Relaxed structures: Fm-3m Cu(110) on R-3m KBiS2(10-14)

12 cells of Cu(110) on 3 of KBiS2(10-14), with [1-1-2] along [20-2-1]; the film is strained by +0.1% and −0.3% in the plane and +0.3% along its normal. The learned potential PET-MAD placed the film on the substrate, for up to three pairs of terminations. DFT then relaxed up to 6 Å on each side of the interface, with the rest of the substrate held and the rest of the film rigid, and the same atoms of each slab alone.

The interface (Bi21Cu120K21S42), relaxed in r2SCAN+rVV10:
204
Lattice="0 8.7516 0 -12.3236 0 0 0 0 44.8" pbc="T T F"
K -12.32 5.927 6.563
K -8.212 5.927 6.563
K -4.104 5.927 6.563
S -10.271 8.368 6.665
S -6.163 8.368 6.665
S -2.055 8.368 6.665
Bi -8.219 1.424 6.858
Bi -4.111 1.424 6.858
Bi -0.003 1.424 6.858
S -10.269 3.549 6.912
S -6.161 3.549 6.912
S -2.053 3.549 6.912
S -12.321 1.493 9.465
S -8.214 1.493 9.465
S -4.106 1.493 9.465
Bi -10.268 3.572 9.586
Bi -6.16 3.572 9.586
Bi -2.052 3.572 9.586
K -10.266 7.834 9.718
K -6.158 7.834 9.718
K -2.05 7.834 9.718
S -12.322 5.46 9.807
S -8.214 5.46 9.807
S -4.106 5.46 9.807
S -10.27 3.449 12.566
S -6.162 3.449 12.566
S -2.054 3.449 12.566
K -8.216 1.039 12.709
K -4.108 1.039 12.709
K 0 1.039 12.709
Bi -8.216 5.415 12.709
Bi -4.108 5.415 12.709
Bi 0 5.415 12.709
S -10.27 7.381 12.852
S -6.162 7.381 12.852
S -2.054 7.381 12.852
S -8.216 5.377 15.555
S -4.108 5.377 15.555
S 0 5.377 15.555
K -10.27 2.967 15.698
K -6.162 2.967 15.698
K -2.054 2.967 15.698
Bi -10.27 7.343 15.698
Bi -6.162 7.343 15.698
Bi -2.054 7.343 15.698
S -8.216 0.557 15.842
S -4.108 0.557 15.842
S 0 0.557 15.842
S -10.27 7.305 18.545
S -6.162 7.305 18.545
S -2.054 7.305 18.545
Bi -8.216 0.519 18.688
Bi -4.108 0.519 18.688
Bi 0 0.519 18.688
K -8.216 4.895 18.688
K -4.108 4.895 18.688
K 0 4.895 18.688
S -10.27 2.486 18.831
S -6.162 2.486 18.831
S -2.054 2.486 18.831
S -8.207 0.487 21.433
S -12.309 0.474 21.451
S -4.096 0.494 21.457
Bi -10.279 2.555 21.536
Bi -2.075 2.575 21.52
Bi -6.156 2.571 21.576
S -8.214 4.374 21.632
S -4.074 4.4 21.7
S -0.001 4.379 21.699
K -6.149 6.825 21.713
K -10.267 6.817 21.774
K -2.047 6.839 21.848
K -8.227 0.422 24.419
K -4.211 0.41 24.524
K -0.04 0.697 24.509
S -6.221 2.847 24.738
Bi -8.238 4.812 24.868
S -6.212 6.865 24.909
S -10.21 2.723 25.14
Bi -4.308 4.73 25.09
Bi -0.006 5.095 25.119
S -10.358 6.926 25.171
S -2.269 2.809 25.374
S -2.002 7.079 25.406
Cu -11.521 2.975 27.047
Cu -5.545 2.958 26.99
Cu -5.537 7.342 27.025
Cu -9.523 1.571 27.095
Cu -3.253 1.65 27.12
Cu -9.489 5.94 27.116
Cu -3.254 6.053 27.141
Cu -11.528 7.348 27.11
Cu -1.406 8.587 27.125
Cu -1.396 4.186 27.151
Cu -7.473 0.075 27.296
Cu -7.505 4.456 27.326
Cu -11.608 0.749 28.284
Cu -5.38 0.836 28.266
Cu -3.449 3.765 28.339
Cu -11.626 5.108 28.268
Cu -5.381 5.197 28.273
Cu -1.258 2.117 28.386
Cu -7.501 2.236 28.385
Cu -9.547 3.732 28.391
Cu -1.263 6.524 28.413
Cu -7.495 6.635 28.421
Cu -9.526 8.126 28.363
Cu -3.447 8.153 28.357
Cu -5.452 2.982 29.547
Cu -1.34 0 29.599
Cu -9.558 1.521 29.592
Cu -3.375 1.552 29.591
Cu -11.601 2.951 29.574
Cu -1.365 4.368 29.606
Cu -9.566 5.899 29.596
Cu -3.361 5.931 29.608
Cu -11.584 7.34 29.584
Cu -5.435 7.364 29.55
Cu -7.469 0.067 29.675
Cu -7.464 4.436 29.688
Cu -11.615 5.146 30.834
Cu -5.42 5.179 30.844
Cu -11.602 0.774 30.853
Cu -5.425 0.797 30.85
Cu -7.493 2.25 30.886
Cu -1.329 2.224 30.876
Cu -9.552 3.7 30.868
Cu -3.402 3.707 30.857
Cu -7.49 6.621 30.889
Cu -1.319 6.598 30.88
Cu -9.546 8.082 30.873
Cu -3.386 8.09 30.868
Cu -1.324 0.049 32.104
Cu -7.488 0.061 32.123
Cu -9.551 1.513 32.105
Cu -3.388 1.518 32.105
Cu -11.599 2.972 32.097
Cu -5.442 2.98 32.089
Cu -7.492 4.439 32.136
Cu -1.333 4.423 32.111
Cu -9.553 5.882 32.102
Cu -3.382 5.888 32.109
Cu -11.593 7.341 32.099
Cu -5.434 7.354 32.091
Cu -11.6 0.785 33.368
Cu -5.438 0.785 33.368
Cu -7.492 2.244 33.368
Cu -1.33 2.244 33.368
Cu -9.546 3.702 33.368
Cu -3.384 3.702 33.368
Cu -11.6 5.161 33.368
Cu -5.438 5.161 33.368
Cu -7.492 6.619 33.368
Cu -1.33 6.619 33.368
Cu -9.546 8.078 33.368
Cu -3.384 8.078 33.368
Cu -7.492 0.055 34.607
Cu -1.33 0.055 34.607
Cu -9.546 1.514 34.607
Cu -3.384 1.514 34.607
Cu -11.6 2.972 34.607
Cu -5.438 2.972 34.607
Cu -7.492 4.431 34.607
Cu -1.33 4.431 34.607
Cu -9.546 5.889 34.607
Cu -3.384 5.889 34.607
Cu -11.6 7.348 34.607
Cu -5.438 7.348 34.607
Cu -11.598 0.783 35.844
Cu -5.436 0.783 35.844
Cu -7.49 2.242 35.844
Cu -1.329 2.242 35.844
Cu -9.544 3.7 35.844
Cu -3.382 3.7 35.844
Cu -11.598 5.159 35.844
Cu -5.436 5.159 35.844
Cu -7.49 6.618 35.844
Cu -1.329 6.618 35.844
Cu -9.544 8.076 35.844
Cu -3.382 8.076 35.844
Cu -7.491 0.051 37.141
Cu -1.329 0.051 37.141
Cu -9.545 1.51 37.141
Cu -3.383 1.51 37.141
Cu -11.599 2.969 37.141
Cu -5.437 2.969 37.141
Cu -7.491 4.427 37.141
Cu -1.329 4.427 37.141
Cu -9.545 5.886 37.141
Cu -3.383 5.886 37.141
Cu -11.599 7.344 37.141
Cu -5.437 7.344 37.141
Cu -11.6 0.78 38.278
Cu -5.438 0.78 38.278
Cu -7.492 2.239 38.278
Cu -1.33 2.239 38.278
Cu -9.546 3.697 38.278
Cu -3.384 3.697 38.278
Cu -11.6 5.156 38.278
Cu -5.438 5.156 38.278
Cu -7.492 6.615 38.278
Cu -1.33 6.615 38.278
Cu -9.546 8.073 38.278
Cu -3.384 8.073 38.278

The strained slab of Fm-3m Cu(110) alone (Cu120), relaxed in r2SCAN+rVV10:
120
Lattice="0 8.7516 0 -12.3236 0 0 0 0 25.6" pbc="T T F"
Cu -7.496 0.052 7.23
Cu -1.333 0.053 7.231
Cu -9.55 1.51 7.231
Cu -3.387 1.512 7.231
Cu -11.604 2.969 7.231
Cu -5.441 2.97 7.231
Cu -7.496 4.428 7.23
Cu -1.335 4.427 7.231
Cu -9.55 5.886 7.231
Cu -3.389 5.886 7.231
Cu -11.604 7.345 7.231
Cu -5.442 7.345 7.231
Cu -11.603 0.782 8.365
Cu -5.442 0.782 8.364
Cu -7.496 2.241 8.364
Cu -1.334 2.24 8.366
Cu -9.55 3.699 8.364
Cu -3.388 3.699 8.366
Cu -11.604 5.157 8.364
Cu -5.442 5.158 8.365
Cu -7.496 6.616 8.364
Cu -1.335 6.616 8.363
Cu -9.549 8.075 8.364
Cu -3.387 8.075 8.363
Cu -7.496 0.054 9.675
Cu -1.335 0.053 9.675
Cu -9.55 1.512 9.676
Cu -3.388 1.512 9.676
Cu -11.604 2.971 9.676
Cu -5.442 2.971 9.676
Cu -7.496 4.429 9.675
Cu -1.334 4.43 9.676
Cu -9.55 5.888 9.675
Cu -3.388 5.889 9.675
Cu -11.604 7.346 9.675
Cu -5.442 7.347 9.676
Cu -11.605 0.783 10.914
Cu -5.443 0.783 10.914
Cu -7.497 2.242 10.914
Cu -1.335 2.242 10.914
Cu -9.55 3.701 10.914
Cu -3.389 3.701 10.914
Cu -11.604 5.159 10.914
Cu -5.443 5.159 10.914
Cu -7.497 6.618 10.913
Cu -1.335 6.618 10.914
Cu -9.551 8.076 10.913
Cu -3.389 8.076 10.914
Cu -7.497 0.055 12.169
Cu -1.335 0.055 12.169
Cu -9.551 1.513 12.169
Cu -3.39 1.513 12.169
Cu -11.605 2.972 12.169
Cu -5.443 2.972 12.169
Cu -7.497 4.431 12.169
Cu -1.335 4.43 12.169
Cu -9.551 5.889 12.169
Cu -3.389 5.889 12.169
Cu -11.605 7.348 12.169
Cu -5.444 7.348 12.169
Cu -11.606 0.785 13.424
Cu -5.444 0.785 13.424
Cu -7.498 2.243 13.424
Cu -1.336 2.243 13.424
Cu -9.552 3.702 13.424
Cu -3.39 3.702 13.424
Cu -11.606 5.161 13.424
Cu -5.444 5.161 13.424
Cu -7.498 6.619 13.424
Cu -1.336 6.619 13.424
Cu -9.552 8.078 13.424
Cu -3.39 8.078 13.424
Cu -7.498 0.055 14.663
Cu -1.336 0.055 14.663
Cu -9.552 1.514 14.663
Cu -3.39 1.514 14.663
Cu -11.605 2.972 14.663
Cu -5.444 2.972 14.663
Cu -7.498 4.431 14.663
Cu -1.336 4.431 14.663
Cu -9.552 5.889 14.663
Cu -3.39 5.889 14.663
Cu -11.605 7.348 14.663
Cu -5.444 7.348 14.663
Cu -11.604 0.783 15.9
Cu -5.442 0.783 15.9
Cu -7.496 2.242 15.9
Cu -1.334 2.242 15.9
Cu -9.55 3.7 15.9
Cu -3.388 3.7 15.9
Cu -11.604 5.159 15.9
Cu -5.442 5.159 15.9
Cu -7.496 6.617 15.9
Cu -1.334 6.617 15.9
Cu -9.55 8.076 15.9
Cu -3.388 8.076 15.9
Cu -7.497 0.051 17.197
Cu -1.335 0.051 17.197
Cu -9.551 1.51 17.197
Cu -3.389 1.51 17.197
Cu -11.605 2.968 17.197
Cu -5.443 2.968 17.197
Cu -7.497 4.427 17.197
Cu -1.335 4.427 17.197
Cu -9.551 5.886 17.197
Cu -3.389 5.886 17.197
Cu -11.605 7.344 17.197
Cu -5.443 7.344 17.197
Cu -11.606 0.78 18.334
Cu -5.444 0.78 18.334
Cu -7.498 2.239 18.334
Cu -1.336 2.239 18.334
Cu -9.552 3.697 18.334
Cu -3.39 3.697 18.334
Cu -11.606 5.156 18.334
Cu -5.444 5.156 18.334
Cu -7.498 6.614 18.334
Cu -1.336 6.614 18.334
Cu -9.552 8.073 18.334
Cu -3.39 8.073 18.334
